Relaxed point defects in Pd13CaSi2MgLi (P4mm)

Each is one defect in a periodic cell, named by the atoms that it adds and removes. Nearby atoms may have rearranged, and its site needn't be the most stable one. Unless it was free, the lattice is the bulk crystal's, which may come from another functional.

One interstitial H atom (Ca4HLi4Mg4Pd52Si8, net moment 0.7 μB), relaxed in r2SCAN with the lattice free:
73
Lattice="-3.9618 3.9618 0 0 -7.9236 0 0 19.8091 35.6065" pbc="T T T"
H -0.013 -0.017 0.205
Pd -0.013 -3.979 2.114
Ca -1.994 -1.998 2.129
Pd -0.013 -0.017 2.142
Ca -1.994 1.964 2.128
Pd -0.013 -1.997 4.321
Pd -1.993 -0.017 4.321
Pd -0.013 1.963 4.321
Pd -1.995 3.945 4.321
Si -0.013 -3.979 5.716
Si -0.013 -0.017 5.717
Pd -0.013 -1.999 7.14
Pd -1.994 -0.017 7.14
Pd -0.013 1.964 7.141
Pd -1.993 3.945 7.141
Pd -0.013 -0.017 9.137
Mg -1.994 1.964 9.133
Pd -0.013 3.945 9.138
Mg -1.994 5.926 9.133
Pd -0.013 1.964 11.132
Pd -1.994 3.945 11.132
Pd -0.013 5.925 11.132
Pd -1.994 7.906 11.132
Si -0.013 -0.017 12.546
Si -0.013 3.945 12.546
Pd -0.013 1.964 13.95
Pd -1.994 3.945 13.95
Pd -0.013 5.926 13.95
Pd -1.994 7.906 13.95
Pd -0.013 3.945 15.892
Li -1.994 5.926 15.872
Pd -0.013 7.906 15.893
Li -1.994 9.887 15.872
Pd -0.013 5.926 17.754
Pd -1.994 7.906 17.754
Pd -0.013 9.887 17.754
Pd -1.994 11.868 17.754
Pd -0.013 3.945 19.89
Ca -1.994 5.926 19.905
Pd -0.013 7.906 19.891
Ca -1.994 9.887 19.905
Pd -0.013 5.925 22.093
Pd -1.994 7.906 22.093
Pd -0.013 9.888 22.093
Pd -1.994 11.868 22.093
Si -0.013 7.907 23.488
Si -0.013 11.868 23.489
Pd -0.013 9.887 24.912
Pd -1.994 11.868 24.912
Pd -0.013 13.85 24.912
Pd -1.993 15.83 24.912
Pd -0.013 7.907 26.908
Mg -1.994 9.887 26.905
Pd -0.013 11.868 26.91
Mg -1.994 13.849 26.905
Pd -0.013 9.887 28.901
Pd -1.994 11.868 28.901
Pd -0.013 13.85 28.901
Pd -1.993 15.83 28.901
Si -0.013 11.868 30.322
Si -0.013 15.83 30.322
Pd -0.013 9.888 31.718
Pd -1.993 11.868 31.718
Pd -0.013 13.849 31.718
Pd -1.994 15.83 31.718
Li -1.994 13.849 33.641
Li -1.994 17.811 33.641
Pd -0.013 11.868 33.666
Pd -0.013 15.83 33.673
Pd -0.013 13.866 35.564
Pd -1.977 15.83 35.564
Pd -0.013 17.794 35.565
Pd -2.011 19.792 35.565
